Relaxed crystal structures

Cu2CoB2O6 (P21/c), relaxed in r2SCAN+U:
{"group": "P2_1/c", "cell": {"a": 3.235, "b": 14.884, "c": 9.107, "beta": 93.31}, "sites": [["Cu", "4e", 0.1718, 0.2418, 0.1211], ["Cu", "4e", 0.1872, 0.0434, 0.6375], ["Co", "4e", 0.318, 0.6362, 0.626], ["B", "4e", 0.3117, 0.6521, 0.0952], ["B", "4e", 0.3657, 0.0807, 0.1647], ["O", "4e", 0.1658, 0.1558, 0.7384], ["O", "4e", 0.1933, 0.1169, 0.0377], ["O", "4e", 0.1803, 0.573, 0.0362], ["O", "4e", 0.2697, 0.7329, 0.0283], ["O", "4e", 0.4134, 0.5051, 0.7033], ["O", "4e", 0.4922, 0.1523, 0.2626]]}

BaSr2Y2Cu2PtO10 (Cm), relaxed in r2SCAN+U:
{"group": "Cm", "cell": {"a": 12.302, "b": 5.689, "c": 7.354, "beta": 105.55}, "sites": [["Ba", "2a", -0.0007, 0, 0.0002], ["Sr", "2a", 0.1497, 0, 0.5273], ["Sr", "2a", 0.2972, 0, 0.0517], ["Y", "2a", 0.4593, 0, 0.6548], ["Y", "2a", 0.8387, 0, 0.4004], ["Cu", "2a", 0.5621, 0, 0.3276], ["Cu", "2a", 0.7362, 0, 0.7272], ["Pt", "2a", 0.648, 0, 0.0281], ["O", "2a", 0.4772, 0, 0.9825], ["O", "2a", 0.8149, 0, 0.0724], ["O", "4b", 0.1323, 0.2699, 0.8114], ["O", "4b", 0.1697, 0.2703, 0.2459], ["O", "4b", 0.3245, 0.2634, 0.6462], ["O", "4b", 0.4739, 0.2362, 0.4076]]}

BaSr2Y2Cu2PtO10 (C2/m), relaxed in r2SCAN+U:
{"group": "C2/m", "cell": {"a": 12.211, "b": 5.728, "c": 7.415, "beta": 105.82}, "sites": [["Ba", "2c", 0, 0, 0.5], ["Sr", "4i", 0.1523, 0, 0.0411], ["Y", "4i", 0.3123, 0, 0.6296], ["Cu", "4i", 0.4069, 0, 0.2898], ["Pt", "2b", 0, 0.5, 0], ["O", "4i", 0.3293, 0, 0.9575], ["O", "8j", 0.0174, 0.2697, 0.2117], ["O", "8j", 0.1843, 0.2724, 0.6286]]}

Gd3CuO6 (P-1), relaxed in r2SCAN+U:
{"group": "P-1", "cell": {"a": 3.681, "b": 5.457, "c": 6.827, "alpha": 91.62, "beta": 102.57, "gamma": 91.09}, "sites": [["Gd", "1a", 0, 0, 0], ["Gd", "2i", 0.3902, 0.4714, 0.7281], ["Cu", "1b", 0, 0, 0.5], ["O", "2i", 0.124, 0.7958, 0.3073], ["O", "2i", 0.1432, 0.2794, 0.3779], ["O", "2i", 0.4859, 0.7436, 0.9846]]}

Gd3CuO6 (P-1), relaxed in r2SCAN+U:
{"group": "P-1", "cell": {"a": 7.349, "b": 5.455, "c": 7.029, "alpha": 91.84, "beta": 71.77, "gamma": 91.08}, "sites": [["Cu", "1a", 0, 0, 0], ["Cu", "1d", 0.5, 0, 0], ["Gd", "2i", 0.2446, 0.0116, 0.5198], ["Gd", "2i", 0.0842, 0.4749, 0.2288], ["Gd", "2i", 0.578, 0.4696, 0.229], ["O", "2i", 0.1537, 0.7865, 0.8153], ["O", "2i", 0.6615, 0.8047, 0.8003], ["O", "2i", 0.137, 0.2695, 0.8644], ["O", "2i", 0.6289, 0.2878, 0.8895], ["O", "2i", 0.0078, 0.7429, 0.4847], ["O", "2i", 0.4935, 0.7443, 0.4839]]}
